Relaxed crystal structures

NaErSe2 (R-3m), relaxed in r2SCAN:
{"group": "R-3m", "cell": {"a": 4.086, "c": 20.751}, "sites": [["Na", "3a", 0, 0, 0], ["Er", "3b", 0, 0, 0.5], ["Se", "6c", 0, 0, 0.2429]]}

NaIrSe2 (R-3m), relaxed in r2SCAN:
{"group": "R-3m", "cell": {"a": 3.81, "c": 19.568}, "sites": [["Na", "3a", 0, 0, 0], ["Ir", "3b", 0, 0, 0.5], ["Se", "6c", 0, 0, 0.2298]]}

NaLuTe2 (R-3m), relaxed in r2SCAN:
{"group": "R-3m", "cell": {"a": 4.345, "c": 22.48}, "sites": [["Na", "3a", 0, 0, 0], ["Lu", "3b", 0, 0, 0.5], ["Te", "6c", 0, 0, 0.2429]]}

NaLuTe2 (Fd-3m), relaxed in r2SCAN:
{"group": "Fd-3m", "origin": 2, "cell": {"a": 12.482}, "sites": [["Na", "16c", 0, 0, 0], ["Lu", "16d", 0.5, 0.5, 0.5], ["Te", "32e", 0.2561, 0.2561, 0.2561]]}

NaLuTe2 (P-3m1), relaxed in r2SCAN:
{"group": "P-3m1", "cell": {"a": 4.319, "c": 7.639}, "sites": [["Lu", "1a", 0, 0, 0], ["Na", "1b", 0, 0, 0.5], ["Te", "2d", "1/3", "2/3", 0.2272]]}
